Relaxed crystal structures

BaSbO2Cl (Cmcm), relaxed in PBE:
{"group": "Cmcm", "cell": {"a": 5.917, "b": 13.148, "c": 5.598}, "sites": [["Ba", "4c", 0, 0.126, 0.25], ["Sb", "4c", 0, 0.4314, 0.25], ["O", "8e", 0.281, 0, 0], ["Cl", "4c", 0, 0.7534, 0.25]]}

NaBa2ReO6 (R-3), relaxed in PBE:
{"group": "R-3", "cell": {"a": 5.97, "c": 14.409}, "sites": [["Ba", "6c", 0, 0, 0.25], ["Na", "3a", 0, 0, 0], ["Re", "3b", 0, 0, 0.5], ["O", "18f", 0.229, -0.1423, 0.091]]}

Ag2BaO4 (I41/a), relaxed in PBE:
{"group": "I4_1/a", "origin": 2, "cell": {"a": 6.496, "c": 10.35}, "sites": [["Ba", "4b", 0, 0.25, 0.625], ["Ag", "8c", 0, 0, 0], ["O", "16f", 0.2664, 0.1055, 0.0769]]}
